Relaxed surfaces of Ta3C2In2 (P-3m1)

Miller indices refer to the conventional cell with roughly a = 3.1 Å, c = 12.7 Å. A slab's termination, or an adsorbate's site, needn't be the most stable one. Unless it was free, the lattice is the bulk crystal's, which may come from another functional.

A (0001) slab (2 C, 2 In and 3 Ta atoms), relaxed in RPBE:
7
Lattice="3.1943 0 0 -1.5971 2.7663 0 0 0 24.7842" pbc="T T F"
In 0 0 7.326
Ta 0 1.844 9.884
C 1.597 0.922 11.074
Ta 0 0 12.392
C 0 1.844 13.71
Ta 1.597 0.922 14.9
In 0 0 17.458

A (0001) slab with CO added as an adsorbate (9 C, 8 In, 1 O and 12 Ta atoms), relaxed in RPBE with the first 16 atoms held:
30
Lattice="6.3885 0 0 -3.1943 5.5326 0 0 0 24.7842" pbc="T T F"
In 0 0 6.076
In 3.194 0 6.076
In -1.597 2.766 6.076
In 1.597 2.766 6.076
Ta 0 1.844 8.634
Ta 3.194 1.844 8.634
Ta -1.597 4.611 8.634
Ta 1.597 4.611 8.634
C 1.597 0.922 9.824
C 4.791 0.922 9.824
C 0 3.688 9.824
C 3.194 3.688 9.824
Ta 0 0 11.142
Ta 3.194 0 11.142
Ta -1.597 2.766 11.142
Ta 1.597 2.766 11.142
C 0 1.844 12.462
C 3.194 1.844 12.463
C -1.597 4.61 12.463
C 1.597 4.61 12.462
Ta 1.597 0.922 13.651
Ta 4.791 0.922 13.652
Ta 0 3.688 13.652
Ta 3.194 3.689 13.652
In 0 0 16.217
In 3.194 0.001 16.216
In 1.598 2.766 16.217
In 4.791 2.766 16.213
C -2.903 5.149 20.996
O 6.065 0.418 21.523

A (0001) slab with CO added as an adsorbate (9 C, 8 In, 1 O and 12 Ta atoms), relaxed in RPBE with the first 16 atoms held:
30
Lattice="6.3885 0 0 -3.1943 5.5326 0 0 0 24.7842" pbc="T T F"
In 0 0 6.076
In 3.194 0 6.076
In -1.597 2.766 6.076
In 1.597 2.766 6.076
Ta 0 1.844 8.634
Ta 3.194 1.844 8.634
Ta -1.597 4.611 8.634
Ta 1.597 4.611 8.634
C 1.597 0.922 9.824
C 4.791 0.922 9.824
C 0 3.688 9.824
C 3.194 3.688 9.824
Ta 0 0 11.142
Ta 3.194 0 11.142
Ta -1.597 2.766 11.142
Ta 1.597 2.766 11.142
C -0.003 1.846 12.456
C 3.197 1.837 12.463
C -1.59 4.612 12.463
C 1.588 4.616 12.451
Ta 4.797 0.915 13.648
Ta 0.009 3.687 13.648
Ta 3.19 3.691 13.621
Ta 1.587 0.928 13.662
In 4.739 2.797 16.102
In 3.149 0.026 16.164
In 1.642 2.796 16.214
In 3.191 5.479 16.214
C 0.552 1.526 18.049
O 0.549 1.527 19.22
